Relaxed point defects in Sm6Cu16Al7 (Fm-3m)

Each is one defect in a periodic cell, named by the atoms that it adds and removes. Nearby atoms may have rearranged, and its site needn't be the most stable one. Unless it was free, the lattice is the bulk crystal's, which may come from another functional.

One interstitial H atom (Al7Cu16HSm6), relaxed in r2SCAN with the lattice free:
30
Lattice="6.1869 0 -6.1869 -6.1869 -6.1869 0 0 6.1869 -6.1869" pbc="T T T"
Al 3.069 3.066 -12.354
H 6.162 6.16 -12.354
Cu 2.146 2.144 -10.182
Cu 3.991 3.988 -10.182
Sm -0.025 -0.027 -9.685
Al 3.069 -0.027 -9.26
Al -0.025 3.066 -9.26
Al 6.162 3.066 -9.26
Al 3.069 6.16 -9.26
Cu 3.991 2.144 -8.338
Cu 2.146 3.988 -8.338
Cu -1.549 -1.551 -7.691
Cu 1.499 -1.551 -7.691
Cu -1.549 1.497 -7.691
Cu 1.499 1.497 -7.691
Sm -0.025 -3.545 -6.167
Sm -3.543 -0.027 -6.167
Al -0.025 -0.027 -6.167
Sm 3.493 -0.027 -6.167
Al 3.069 3.066 -6.167
Sm -0.025 3.491 -6.167
Cu -1.549 -1.551 -4.643
Cu 1.499 -1.551 -4.643
Cu -1.549 1.497 -4.643
Cu 1.499 1.497 -4.643
Cu -2.196 -4.043 -3.996
Cu -4.04 -2.199 -3.996
Sm -0.025 -0.027 -2.649
Cu -4.04 -4.043 -2.152
Cu -2.196 -2.199 -2.152
